Relaxed surfaces of CaSn2O4 (Imma)

Miller indices refer to the conventional cell with roughly a = 6.4 Å, b = 7.5 Å, c = 9.3 Å. A slab's termination, or an adsorbate's site, needn't be the most stable one. Unless it was free, the lattice is the bulk crystal's, which may come from another functional.

A (011) slab with H added as an adsorbate (8 Ca, 1 H, 32 O and 16 Sn atoms, net moment 1 μB), relaxed in r2SCAN with the first 17 atoms held:
57
Lattice="6.6978 0 0 0.8819 11.045 0 0 0 26.6599" pbc="T T F"
Ca 7.267 10.83 6.523
Sn 3.244 1.758 6.98
Sn 6.924 7.185 7.042
O 4.92 0.789 7.81
O 1.21 0.659 7.913
O 7.21 9.159 7.89
O 3.372 3.443 8.025
O 6.45 3.408 8.085
O 5.155 6.272 8.084
O 1.798 6.42 8.06
O 3.593 8.997 8.116
Sn 6.425 1.676 9.143
Ca 1.576 4.416 9.139
Sn 4.939 4.393 9.058
Sn 3.481 7.165 9.052
Sn 2.104 9.92 9.169
Ca 5.401 9.881 9.295
O 3.468 5.386 10.064
O 7.294 10.927 10.092
O 4.94 2.601 10.226
O 2.077 8.193 10.265
O 1.142 2.422 10.488
O 6.357 5.077 10.507
O 4.919 7.926 10.507
O 3.537 10.718 10.485
Sn 2.869 1.585 11.32
Sn 6.61 6.99 11.281
Ca 6.17 3.275 12.054
Ca 3.305 8.79 12.1
Sn 2.942 5.187 12.891
Sn 6.675 10.617 12.913
O 1.716 9.734 13.664
O 5.961 1.503 13.78
O 4.605 4.239 13.785
O 3.192 7.034 13.805
O 0.812 3.948 13.855
O 4.66 9.583 13.859
O 2.374 1.329 13.987
O 6.142 6.88 14.06
Sn 6.122 5.062 14.927
Sn 3.165 10.54 14.936
Sn 0.804 2.191 14.974
Sn 4.665 7.872 15.098
Ca 4.157 2.296 15.182
Ca 1.288 7.804 15.267
O 0.8 0.431 16.038
H 3.751 5.607 16.13
O 3.147 8.823 16.053
O 6.119 3.324 16.167
O 0.915 5.675 16.203
O 4.63 6.007 16.177
O 3.697 0.333 16.328
O 6.112 8.678 16.269
O 2.141 2.864 16.502
Sn 0.901 4.182 17.57
Sn 5.826 10.194 17.602
Ca 2.05 0.842 17.751

A (011) slab with H added as an adsorbate (8 Ca, 1 H, 32 O and 16 Sn atoms, net moment 1 μB), relaxed in r2SCAN with the first 17 atoms held:
57
Lattice="6.6978 0 0 0.8819 11.045 0 0 0 26.6599" pbc="T T F"
Ca 7.267 10.83 6.523
Sn 3.244 1.758 6.98
Sn 6.924 7.185 7.042
O 4.92 0.789 7.81
O 1.21 0.659 7.913
O 7.21 9.159 7.89
O 3.372 3.443 8.025
O 6.45 3.408 8.085
O 5.155 6.272 8.084
O 1.798 6.42 8.06
O 3.593 8.997 8.116
Sn 6.425 1.676 9.143
Ca 1.576 4.416 9.139
Sn 4.939 4.393 9.058
Sn 3.481 7.165 9.052
Sn 2.104 9.92 9.169
Ca 5.401 9.881 9.295
O 3.475 5.39 10.055
O 7.297 10.928 10.132
O 4.97 2.624 10.238
O 2.048 8.18 10.256
O 1.155 2.413 10.474
O 6.386 5.116 10.478
O 4.924 7.929 10.488
O 3.526 10.698 10.485
Sn 2.857 1.562 11.341
Sn 6.595 6.998 11.296
Ca 6.22 3.346 12.048
Ca 3.312 8.734 12.096
Sn 2.831 5.048 12.849
Sn 6.697 10.674 12.751
O 6.118 1.502 13.6
O 4.545 4.106 13.646
O 1.646 9.741 13.576
O 2.97 6.93 13.725
O 2.332 1.24 13.921
O 4.534 9.389 13.926
O 0.816 4.063 13.951
O 5.91 6.683 14.13
Ca 4.242 2.087 14.944
Ca 1.034 7.868 14.943
Sn 3.1 10.464 14.94
Sn 0.858 2.249 14.971
Sn 5.889 4.895 15.031
Sn 4.387 7.654 15.14
O 6.007 3.14 16.019
O 2.876 8.71 16.003
O 0.869 0.521 16.082
O 4.239 5.716 16.089
O 3.708 0.203 16.248
O 2.423 2.976 16.298
O 0.867 5.766 16.301
O 5.881 8.358 16.355
H 7.123 6.254 17.015
Sn 2.696 4.821 17.231
Sn 5.768 10.019 17.555
Ca 2.231 1.056 17.673

A (011) slab with H added as an adsorbate (8 Ca, 1 H, 32 O and 16 Sn atoms, net moment 1 μB), relaxed in r2SCAN with the first 17 atoms held:
57
Lattice="6.6978 0 0 0.8819 11.045 0 0 0 26.6599" pbc="T T F"
Ca 7.267 10.83 6.523
Sn 3.244 1.758 6.98
Sn 6.924 7.185 7.042
O 4.92 0.789 7.81
O 1.21 0.659 7.913
O 7.21 9.159 7.89
O 3.372 3.443 8.025
O 6.45 3.408 8.085
O 5.155 6.272 8.084
O 1.798 6.42 8.06
O 3.593 8.997 8.116
Sn 6.425 1.676 9.143
Ca 1.576 4.416 9.139
Sn 4.939 4.393 9.058
Sn 3.481 7.165 9.052
Sn 2.104 9.92 9.169
Ca 5.401 9.881 9.295
O 3.471 5.387 10.076
O 7.297 10.929 10.105
O 4.949 2.607 10.224
O 2.068 8.19 10.256
O 1.155 2.418 10.477
O 6.365 5.087 10.498
O 4.916 7.924 10.5
O 3.536 10.718 10.48
Sn 2.873 1.577 11.316
Sn 6.59 6.987 11.307
Ca 6.199 3.295 12.039
Ca 3.297 8.771 12.094
Sn 2.941 5.119 12.859
Sn 6.645 10.56 12.864
O 6.024 1.435 13.71
O 4.631 4.162 13.686
O 3.091 6.996 13.681
O 1.642 9.694 13.668
O 2.315 1.181 13.872
O 0.713 3.904 13.928
O 4.589 9.465 13.894
O 6.016 6.792 14.032
Ca 4.146 2.146 14.871
Sn 0.857 2.153 14.923
Sn 6.034 5.028 15.008
Sn 3.125 10.446 14.955
Sn 4.504 7.699 15.109
Ca 1.138 7.798 15.133
O 4.355 5.782 16.029
O 3.01 8.721 16.038
O 0.874 0.497 16.103
O 5.924 3.133 16.121
O 0.965 5.678 16.091
O 3.726 0.27 16.222
O 2.327 2.936 16.26
O 5.965 8.512 16.286
H 6.099 3.271 17.057
Sn 2.576 4.903 17.085
Sn 5.789 10.094 17.542
Ca 2.263 1.068 17.675

A (011) slab with H added as an adsorbate (8 Ca, 1 H, 32 O and 16 Sn atoms, net moment 1 μB), relaxed in r2SCAN with the first 17 atoms held:
57
Lattice="6.6978 0 0 0.8819 11.045 0 0 0 26.6599" pbc="T T F"
Ca 7.267 10.83 6.523
Sn 3.244 1.758 6.98
Sn 6.924 7.185 7.042
O 4.92 0.789 7.81
O 1.21 0.659 7.913
O 7.21 9.159 7.89
O 3.372 3.443 8.025
O 6.45 3.408 8.085
O 5.155 6.272 8.084
O 1.798 6.42 8.06
O 3.593 8.997 8.116
Sn 6.425 1.676 9.143
Ca 1.576 4.416 9.139
Sn 4.939 4.393 9.058
Sn 3.481 7.165 9.052
Sn 2.104 9.92 9.169
Ca 5.401 9.881 9.295
O 3.471 5.383 10.076
O 7.3 10.934 10.092
O 4.923 2.583 10.231
O 2.086 8.202 10.268
O 1.168 2.424 10.463
O 6.355 5.064 10.499
O 4.913 7.918 10.501
O 3.549 10.739 10.472
Sn 2.872 1.589 11.314
Sn 6.592 6.972 11.303
Ca 6.199 3.268 12.056
Ca 3.312 8.815 12.097
Sn 2.985 5.19 12.821
Sn 6.685 10.467 12.887
O 5.905 1.339 13.717
O 4.621 4.234 13.66
O 3.302 7.042 13.701
O 1.702 9.616 13.753
O 0.778 3.856 13.877
O 4.663 9.599 13.873
O 2.176 1.161 14.042
O 6.201 6.737 14.066
Ca 4.031 2.278 14.924
Sn 0.655 2.125 15.002
Sn 6.103 4.918 15.026
Sn 4.771 7.84 15.018
Sn 3.118 10.438 15.026
Ca 1.416 7.587 15.194
O 5.877 3.115 15.998
O 4.566 5.989 16.08
O 3.24 8.706 16.07
O 6.297 8.731 16.084
O 0.663 0.329 16.233
O 2.175 2.829 16.31
O 0.843 5.61 16.288
O 3.697 0.294 16.35
H 4.639 5.995 17.043
Sn 6.305 10.417 17.172
Sn 1.906 4.499 17.618
Ca 2.136 1.182 17.733

A (011) slab with H added as an adsorbate (8 Ca, 1 H, 32 O and 16 Sn atoms, net moment 1 μB), relaxed in r2SCAN with the first 17 atoms held:
57
Lattice="6.6978 0 0 0.8819 11.045 0 0 0 26.6599" pbc="T T F"
Ca 7.267 10.83 6.523
Sn 3.244 1.758 6.98
Sn 6.924 7.185 7.042
O 4.92 0.789 7.81
O 1.21 0.659 7.913
O 7.21 9.159 7.89
O 3.372 3.443 8.025
O 6.45 3.408 8.085
O 5.155 6.272 8.084
O 1.798 6.42 8.06
O 3.593 8.997 8.116
Sn 6.425 1.676 9.143
Ca 1.576 4.416 9.139
Sn 4.939 4.393 9.058
Sn 3.481 7.165 9.052
Sn 2.104 9.92 9.169
Ca 5.401 9.881 9.295
O 3.474 5.391 10.051
O 7.299 10.927 10.139
O 4.958 2.614 10.23
O 2.061 8.188 10.264
O 1.154 2.411 10.468
O 6.38 5.107 10.478
O 4.931 7.929 10.489
O 3.531 10.703 10.484
Sn 2.858 1.571 11.335
Sn 6.596 6.986 11.299
Ca 6.19 3.344 12.056
Ca 3.34 8.751 12.088
Sn 6.719 10.632 12.738
Sn 2.857 4.961 12.845
O 6.115 1.456 13.576
O 2.926 6.899 13.647
O 1.665 9.707 13.581
O 4.591 4.122 13.704
O 2.365 1.165 13.933
O 0.831 3.996 13.871
O 4.556 9.336 14.006
O 5.878 6.704 14.123
Ca 4.249 2.12 14.945
Sn 0.867 2.212 14.92
Ca 1.059 7.754 14.899
Sn 3.095 10.42 14.973
Sn 6.003 4.914 15.109
Sn 4.296 7.549 15.073
O 6.049 3.091 16.007
O 2.867 8.652 16.008
O 0.865 0.486 16.082
O 4.256 5.742 16.107
O 0.9 5.773 16.131
O 2.39 2.958 16.236
O 3.706 0.206 16.312
O 5.813 8.338 16.507
Sn 2.477 4.9 17.132
H 6.025 7.597 17.096
Ca 2.174 1.192 17.646
Sn 5.761 10.218 17.671

A (011) slab (8 Ca, 32 O and 16 Sn atoms), relaxed in r2SCAN with the first 17 atoms held:
56
Lattice="6.6978 0 0 0.8819 11.045 0 0 0 26.6599" pbc="T T F"
Ca 7.267 10.83 6.523
Sn 3.244 1.758 6.98
Sn 6.924 7.185 7.042
O 4.92 0.789 7.81
O 1.21 0.659 7.913
O 7.21 9.159 7.89
O 3.372 3.443 8.025
O 6.45 3.408 8.085
O 5.155 6.272 8.084
O 1.798 6.42 8.06
O 3.593 8.997 8.116
Sn 6.425 1.676 9.143
Ca 1.576 4.416 9.139
Sn 4.939 4.393 9.058
Sn 3.481 7.165 9.052
Sn 2.104 9.92 9.169
Ca 5.401 9.881 9.295
O 3.473 5.385 10.066
O 7.303 10.934 10.106
O 4.928 2.588 10.233
O 2.078 8.199 10.268
O 1.172 2.425 10.457
O 6.364 5.079 10.492
O 4.92 7.922 10.495
O 3.551 10.738 10.461
Sn 2.881 1.59 11.306
Sn 6.586 6.973 11.315
Ca 6.206 3.302 12.062
Ca 3.33 8.794 12.097
Sn 2.949 5.123 12.844
Sn 6.652 10.51 12.851
O 5.981 1.361 13.695
O 4.616 4.175 13.659
O 3.17 7.019 13.665
O 1.663 9.671 13.696
O 0.759 3.9 13.893
O 4.607 9.506 13.927
O 2.228 1.164 14.05
O 6.061 6.713 14.092
Ca 4.131 2.219 14.863
Sn 0.73 2.178 14.991
Ca 1.261 7.682 15.022
Sn 3.107 10.421 15.01
Sn 6.053 4.933 15.106
Sn 4.594 7.704 15.1
O 5.938 3.1 16.042
O 1.033 5.68 16.104
O 4.376 5.824 16.071
O 3.083 8.691 16.073
O 6.162 8.651 16.137
O 0.743 0.392 16.243
O 3.732 0.265 16.339
O 2.323 2.935 16.269
Sn 2.608 4.912 17.118
Sn 6.284 10.34 17.176
Ca 2.267 1.262 17.633
